Relaxed structures from a DFT study of SiH3(NiPr2) adsorbed on a free monolayer of MoS2, with one top S in 16 missing

They can include metastable forms and reference structures, such as a clean host or a free molecule. Learned potentials proposed many of the starting structures, and made any amorphous part.

A slab (C6H17Mo16NS31Si), relaxed in r2SCAN+rVV10 with the first atom held:
72
Lattice="12.6927 0 0 -6.3464 10.9922 0 0 0 24" pbc="T T F"
S 1.587 0.916 5.052
S 4.766 6.419 5.05
S 7.894 6.419 5.05
S -3.195 9.197 5.049
S 3.164 9.197 5.05
S 6.33 9.174 4.996
S 4.748 0.933 5.105
S 7.913 0.934 5.104
S 11.075 0.914 5.053
S -0.016 3.675 5.079
S 3.168 3.671 5.094
S 6.332 3.673 5.106
S 9.493 3.672 5.093
S -1.605 6.426 5.076
S 1.572 6.425 5.075
S -0.015 9.186 5.09
Mo -0.016 1.814 6.609
Mo 3.152 1.834 6.649
Mo 9.51 1.835 6.647
Mo -1.608 4.59 6.634
Mo 1.575 4.591 6.635
Mo 4.751 4.604 6.647
Mo 7.911 4.605 6.648
Mo -0.015 7.348 6.632
Mo -3.217 7.359 6.605
Mo 3.184 7.358 6.604
Mo 6.33 7.397 6.565
Mo -4.826 10.063 6.564
Mo -1.614 10.09 6.645
Mo 1.584 10.091 6.644
Mo 4.793 10.062 6.567
Mo 6.331 1.846 6.666
S 1.523 0.854 8.164
S 4.732 0.921 8.214
S 7.93 0.922 8.212
S 11.138 0.855 8.164
S -0.017 3.656 8.175
S 3.153 3.681 8.2
S 6.331 3.693 8.214
S 9.508 3.679 8.201
S -1.622 6.438 8.169
S 1.59 6.439 8.173
S 4.782 6.504 8.158
S 7.877 6.507 8.159
S -3.281 9.172 8.156
S -0.012 9.17 8.196
S 3.245 9.169 8.162
H 6.897 9.129 10.098
H -1.889 8.212 10.463
H -2.936 5.699 10.797
H 6.189 6.939 10.892
H 8.064 5.25 11.036
H -3.683 9.794 11.202
Si 6.859 8.209 11.266
C -1.882 8.691 11.443
H -1.282 9.601 11.377
C 9.002 5.474 11.553
N -4.216 7.883 11.75
C -3.302 9.027 11.889
H 9.309 4.578 12.098
H -1.381 8.02 12.145
H 6.001 8.863 12.302
C 8.823 6.66 12.497
H -2.906 6.848 12.979
H 6.838 6.099 13.185
C -3.305 9.621 13.299
H -2.662 10.502 13.35
C 7.819 6.34 13.604
H -4.314 9.912 13.598
H -2.93 8.896 14.026
H 8.147 5.473 14.184
H 7.702 7.186 14.283

A slab (C6H17Mo16NS31Si), relaxed in r2SCAN+rVV10 with the first atom held:
72
Lattice="12.6927 0 0 -6.3464 10.9922 0 0 0 24" pbc="T T F"
S 1.587 0.916 5.052
S 11.072 0.918 5.05
S 6.329 9.179 4.999
S 4.745 0.936 5.105
S 7.909 0.936 5.103
S -0.019 3.681 5.077
S 3.166 3.677 5.093
S 6.327 3.679 5.104
S 9.49 3.679 5.092
S -1.608 6.433 5.079
S 1.57 6.433 5.078
S 4.764 6.426 5.054
S 7.892 6.426 5.055
S -3.197 9.201 5.055
S -0.018 9.191 5.095
S 3.161 9.201 5.052
Mo -0.017 1.819 6.606
Mo 3.15 1.84 6.647
Mo 9.505 1.841 6.643
Mo -1.61 4.596 6.635
Mo 1.572 4.595 6.633
Mo 4.748 4.609 6.648
Mo 7.907 4.61 6.648
Mo -3.219 7.363 6.611
Mo -0.019 7.353 6.635
Mo 3.182 7.363 6.61
Mo 6.328 7.404 6.569
Mo -4.826 10.066 6.569
Mo -1.616 10.096 6.65
Mo 1.582 10.096 6.648
Mo 4.791 10.068 6.566
Mo 6.328 1.851 6.663
S 1.522 0.861 8.163
S 4.73 0.929 8.213
S 7.926 0.931 8.211
S 11.132 0.865 8.157
S -0.018 3.659 8.174
S 3.15 3.686 8.2
S 6.328 3.696 8.213
S 9.505 3.684 8.199
S -1.624 6.442 8.176
S 1.584 6.439 8.171
S 4.782 6.509 8.166
S 7.873 6.508 8.165
S -3.279 9.176 8.166
S -0.016 9.174 8.203
S 3.247 9.177 8.161
H 6.516 8.851 9.991
H 2.962 7.541 10.482
H 12.434 0.101 10.829
H 2.375 10.199 10.878
H 9.928 0.494 10.969
Si 6.189 9.659 11.197
H 5.255 7.195 11.347
H 3.078 6.109 11.516
C 3.137 7.2 11.502
C 2.929 10.842 11.564
N 4.685 9.117 11.82
C 4.503 7.669 11.993
H 8.564 0.487 12.095
H 2.328 7.58 12.131
H -5.34 9.526 12.127
C 3.752 10.001 12.538
H 11.489 0.586 13.086
H 3.06 9.352 13.082
C 4.77 7.208 13.427
H 4.688 6.122 13.506
C 4.457 10.878 13.571
H 5.771 7.503 13.748
H 10.079 0.476 14.137
H 4.047 7.644 14.119
H 5.03 10.269 14.272

A slab (C6H17Mo16NS31Si), relaxed in r2SCAN+rVV10 with the first atom held:
72
Lattice="12.6927 0 0 -6.3464 10.9922 0 0 0 24" pbc="T T F"
S 1.587 0.916 5.052
S 6.331 9.177 5.002
S 4.747 0.934 5.104
S 7.913 0.935 5.106
S 11.073 0.915 5.054
S -0.017 3.681 5.081
S 3.166 3.678 5.094
S 6.331 3.679 5.106
S 9.494 3.675 5.098
S -1.605 6.43 5.085
S 1.571 6.431 5.083
S 4.766 6.424 5.056
S 7.895 6.423 5.058
S -3.196 9.198 5.057
S -0.017 9.188 5.098
S 3.163 9.2 5.057
Mo -0.015 1.818 6.609
Mo 3.152 1.839 6.646
Mo -1.607 4.594 6.641
Mo 1.575 4.595 6.638
Mo 4.75 4.608 6.649
Mo -3.217 7.361 6.614
Mo -0.016 7.351 6.641
Mo 3.185 7.361 6.612
Mo 6.33 7.401 6.572
Mo -4.825 10.066 6.571
Mo 4.793 10.065 6.571
Mo 9.509 1.837 6.65
Mo 6.328 1.85 6.662
Mo 7.91 4.607 6.652
Mo -1.616 10.094 6.651
Mo 1.582 10.094 6.651
S 1.525 0.863 8.162
S 4.731 0.928 8.213
S 7.922 0.93 8.21
S 11.142 0.857 8.163
S -0.015 3.657 8.179
S 3.153 3.683 8.202
S 6.329 3.693 8.214
S 9.508 3.681 8.206
S -1.623 6.44 8.181
S 1.591 6.44 8.179
S 4.784 6.506 8.167
S 7.875 6.507 8.169
S -3.279 9.174 8.167
S -0.017 9.174 8.205
S 3.245 9.173 8.167
H 6.161 8.79 9.973
H 9.575 0.259 10.483
H -4.839 10.319 10.818
H 0.554 1.677 11.04
H -1.168 2.061 10.953
H 4.073 9.041 11.24
Si 6.683 9.483 11.181
H 2.034 10.35 11.428
C 2.999 10.859 11.474
C -0.337 1.888 11.639
N 5.433 10.48 11.805
C 4.09 9.895 11.93
H 7.178 8.418 12.108
H 9.239 0.713 12.157
H -0.155 2.805 12.204
C 12.05 0.716 12.57
H 1.421 0.315 13.118
H 11.134 0.956 13.117
C 3.809 9.36 13.335
H 2.83 8.877 13.377
C 0.465 0.525 13.605
H 4.566 8.632 13.631
H 3.809 10.17 14.069
H 0.595 1.429 14.203
H -6.114 10.688 14.274

A slab (C6H17Mo16NS31Si), relaxed in r2SCAN+rVV10 with the first atom held:
72
Lattice="12.6927 0 0 -6.3464 10.9922 0 0 0 24" pbc="T T F"
S 1.587 0.916 5.052
S 6.33 9.175 5.007
S 4.75 0.933 5.103
S 7.915 0.935 5.103
S 11.075 0.913 5.055
S -0.014 3.68 5.079
S 3.17 3.677 5.094
S 6.33 3.676 5.104
S 9.496 3.673 5.093
S -1.603 6.43 5.08
S 1.575 6.43 5.081
S 4.769 6.424 5.058
S 7.895 6.423 5.055
S -3.196 9.198 5.055
S -0.017 9.187 5.094
S 3.165 9.198 5.055
Mo -0.015 1.818 6.608
Mo 3.155 1.839 6.644
Mo 9.511 1.836 6.648
Mo -1.606 4.594 6.636
Mo 1.577 4.594 6.637
Mo 7.913 4.604 6.646
Mo -0.015 7.35 6.637
Mo -3.215 7.359 6.61
Mo 3.186 7.361 6.612
Mo 6.334 7.399 6.575
Mo -4.822 10.064 6.571
Mo -1.615 10.093 6.648
Mo 1.582 10.094 6.646
Mo 4.792 10.065 6.574
Mo 6.332 1.848 6.663
Mo 4.753 4.607 6.65
S 1.527 0.864 8.155
S 4.735 0.926 8.211
S 7.929 0.926 8.212
S 11.14 0.86 8.168
S -0.015 3.658 8.176
S 3.154 3.681 8.202
S 6.333 3.693 8.213
S 9.509 3.681 8.2
S -1.621 6.439 8.177
S 1.591 6.439 8.178
S 4.786 6.506 8.17
S 7.883 6.497 8.162
S -3.275 9.172 8.167
S -0.016 9.172 8.201
S 3.238 9.174 8.163
H 7.332 8.433 10.369
H 5.104 9.814 10.485
H -5.57 10.553 10.599
H 2.923 0.774 10.793
H 0.723 2.02 10.851
H 6.465 7.049 11.027
H 4.321 8.37 11.12
C 7.023 7.948 11.3
C 4.879 9.266 11.403
H -3.3 10.134 11.477
C 2.572 0.118 11.594
H -0.704 1.267 11.588
C -5.297 10.988 11.567
C 0.38 1.365 11.658
H 7.923 7.648 11.841
H 4.241 9.894 12.026
C 6.16 8.888 12.143
H 2.912 0.553 12.539
H 0.619 1.848 12.608
N -5.797 10.072 12.602
H 5.866 8.344 13.049
Si -5.253 10.133 14.231
H -3.996 9.375 14.512
H 1.346 0.55 14.623
H 6.376 9.548 15.084
